Relaxed surfaces of SiSe2 (P21/c)

Miller indices refer to the conventional cell with roughly a = 6.2 Å, b = 17.3 Å, c = 6.1 Å, beta = 99.4°. A slab's termination, or an adsorbate's site, needn't be the most stable one. Unless it was free, the lattice is the bulk crystal's, which may come from another functional.

A (100) slab (32 Se and 16 Si atoms), relaxed in r2SCAN+rVV10:
48
Lattice="6.1733 0 0 0 16.9841 0 0 0 26.2157" pbc="T T F"
Se 3.972 1.307 6.982
Se 1.016 3.277 6.972
Se 4.103 5.215 6.972
Se 0.885 7.185 6.982
Si 3.165 3.295 7.762
Si 0.078 5.197 7.762
Si 4.373 1.055 9.213
Si 1.287 7.437 9.213
Se 0.378 0.764 9.834
Se 3.465 7.728 9.834
Se 3.525 3.033 9.999
Se 0.438 5.459 9.999
Se 3.435 11.597 10.029
Se 0.348 13.879 10.029
Se 0.387 9.356 10.059
Se 3.474 16.12 10.059
Si 2.552 9.614 10.738
Si 5.638 15.863 10.738
Si 3.733 11.806 12.278
Si 0.647 13.67 12.278
Se 2.907 9.797 12.99
Se 5.993 15.68 12.99
Se 0.029 3.269 13.124
Se 3.115 5.223 13.124
Se 5.873 11.761 13.092
Se 2.786 13.715 13.092
Se 2.995 1.305 13.226
Se 6.081 7.188 13.226
Si 2.168 3.314 13.938
Si 5.254 5.178 13.938
Si 3.35 1.122 15.478
Si 0.263 7.371 15.478
Se 5.514 0.864 16.157
Se 2.466 3.105 16.187
Se 5.553 5.387 16.187
Se 2.427 7.628 16.157
Se 2.376 11.525 16.217
Se 5.463 13.951 16.217
Se 5.523 9.256 16.382
Se 2.436 16.22 16.382
Si 1.528 9.548 17.003
Si 4.615 15.929 17.003
Si 2.736 11.787 18.453
Si 5.823 13.69 18.453
Se 1.929 9.799 19.234
Se 4.885 11.769 19.243
Se 1.798 13.708 19.243
Se 5.016 15.677 19.234

A (100) slab with CO added as an adsorbate (1 C, 1 O, 32 Se and 16 Si atoms), relaxed in r2SCAN+rVV10 with the first 24 atoms held:
50
Lattice="6.1733 0 0 0 16.9841 0 0 0 26.2157" pbc="T T F"
Se 3.972 1.307 5.732
Se 1.016 3.277 5.722
Se 4.103 5.215 5.722
Se 0.885 7.185 5.732
Si 3.165 3.295 6.512
Si 0.078 5.197 6.512
Si 4.373 1.055 7.963
Si 1.287 7.437 7.963
Se 0.378 0.764 8.584
Se 3.465 7.728 8.584
Se 3.525 3.033 8.749
Se 0.438 5.459 8.749
Se 0.387 9.356 8.809
Se 3.435 11.597 8.779
Se 0.348 13.879 8.779
Se 3.474 16.12 8.809
Si 2.552 9.614 9.488
Si 5.638 15.863 9.488
Si 3.733 11.806 11.028
Si 0.647 13.67 11.028
Se 2.907 9.797 11.74
Se 5.993 15.68 11.74
Se 5.873 11.761 11.842
Se 2.786 13.715 11.842
Se 0.031 3.261 11.868
Se 3.118 5.221 11.871
Se 3.003 1.3 11.972
Se 6.085 7.181 11.97
Si 2.171 3.31 12.68
Si 5.258 5.171 12.682
Si 3.349 1.119 14.224
Si 0.267 7.364 14.222
Se 5.507 0.863 14.926
Se 2.464 3.103 14.93
Se 5.56 5.378 14.931
Se 2.43 7.624 14.903
Se 2.37 11.519 14.96
Se 5.458 13.951 14.96
Se 5.521 9.245 15.13
Se 2.43 16.212 15.116
Si 1.526 9.541 15.749
Si 4.604 15.921 15.757
Si 2.738 11.784 17.195
Si 5.828 13.681 17.194
Se 1.93 9.797 17.979
Se 4.889 11.757 17.977
Se 1.804 13.709 17.98
Se 4.999 15.653 17.987
O 1.328 1.758 18.094
C 1.955 0.853 18.337

A (100) slab (32 Se and 16 Si atoms), relaxed in HSE06+D4 with the first 24 atoms held:
48
Lattice="6.1733 0 0 0 16.9841 0 0 0 26.2157" pbc="T T F"
Se 3.972 1.307 5.732
Se 1.016 3.277 5.722
Se 4.103 5.215 5.722
Se 0.885 7.185 5.732
Si 3.165 3.295 6.512
Si 0.078 5.197 6.512
Si 4.373 1.055 7.963
Si 1.287 7.437 7.963
Se 0.378 0.764 8.584
Se 3.465 7.728 8.584
Se 3.525 3.033 8.749
Se 0.438 5.459 8.749
Se 0.387 9.356 8.809
Se 3.435 11.597 8.779
Se 0.348 13.879 8.779
Se 3.474 16.12 8.809
Si 2.552 9.614 9.488
Si 5.638 15.863 9.488
Si 3.733 11.806 11.028
Si 0.647 13.67 11.028
Se 2.907 9.797 11.74
Se 5.993 15.68 11.74
Se 5.873 11.761 11.842
Se 2.786 13.715 11.842
Se 0.016 3.269 11.78
Se 3.103 5.223 11.78
Se 2.98 1.314 11.875
Se 6.067 7.178 11.875
Si 2.154 3.318 12.582
Si 5.241 5.174 12.582
Si 3.338 1.114 14.116
Si 0.251 7.378 14.116
Se 5.498 0.844 14.783
Se 2.457 3.094 14.822
Se 5.544 5.398 14.822
Se 2.411 7.648 14.783
Se 2.363 11.535 14.844
Se 5.45 13.942 14.844
Se 5.515 9.264 15.009
Se 2.428 16.212 15.009
Si 1.513 9.563 15.624
Si 4.6 15.913 15.624
Si 2.729 11.8 17.07
Si 5.816 13.676 17.07
Se 1.912 9.823 17.848
Se 4.999 15.654 17.848
Se 4.874 11.762 17.855
Se 1.788 13.714 17.855
